Monoclinic Zr4Pt2NiPd from first principles

Zr4Pt2NiPd was built from Zr2PtPd (Pmn21; itself a constructed crystal) by replacing 50% of the Pd by Ni in an ordered pattern.

Structure relaxed by r2SCAN in our DFT code. Relaxed separately: the hybrid HSE06 (our DFT code), PBEsol (our DFT code) and the machine-learned potential SevenNet-l3i5.

Computing times, on virtual CPUs of a shared AMD EPYC server
Method | k-points | One run
r2SCAN (our DFT code) | 8×6×7 | 3.3 min on 1 CPU
PBEsol (our DFT code) | 8×6×7 | 1.9 min on 1 CPU
LAK (VASP) | 8×6×7 | not given
HSE06 (our DFT code) | 7×5×6 | 86 s on 6 CPUs
SevenNet-l3i5 | n/a | under 1 s on 1 CPU
One run is the wall time to compute the 8-atom cell from scratch, at fixed geometry with those k-points, plus any analysis of its bands, orbitals and charges, which differs between methods.

The properties listed below are for a state with no moment on Ni. HSE06 tends to make a metal's bands too wide and its moments too large, so a GGA is often nearer to measurement. The density of states is a broadened average over interpolated bands, and can be 20% or more from the value at the Fermi level itself.

The crystal is monoclinic (Pm). Its primitive cell in extended XYZ format, in Å:
8
Lattice="4.3048 0 0 0 6.3774 0.0023 0 0.0022 5.393" pbc="T T T"
Zr 0 0.414 0.011
Zr 2.152 5.889 2.656
Zr 0 3.702 4.155
Zr 2.152 2.785 1.569
Ni 0 4.499 1.594
Pd 2.152 1.907 4.333
Pt 0 1.294 2.61
Pt 2.152 5.028 5.342

Property | r2SCAN | HSE06 | PBEsol | SevenNet-l3i5
Formation energy (eV/atom) | −0.886 | −0.936 | −0.832 | −0.831
Volume per atom (Å³) | 18.51 | 18.38 | 18.06 | 18.83
Bulk modulus (GPa) | 161 | n/a | 165 | 144
Density of states within 0.4 eV of E_F (states/eV per atom) | 0.74 | 0.56 | 0.80 | n/a
Shear modulus (GPa) | 42 | n/a | 43 | 26
Debye temperature from elasticity (K) | 255 | n/a | 258 | 202

It has no band gap in r2SCAN. It has none in HSE06 either. The force field EAM has no result, as it relaxes the crystal to another structure.

At 0 K, PBEsol finds no imaginary vibration at the zone centre.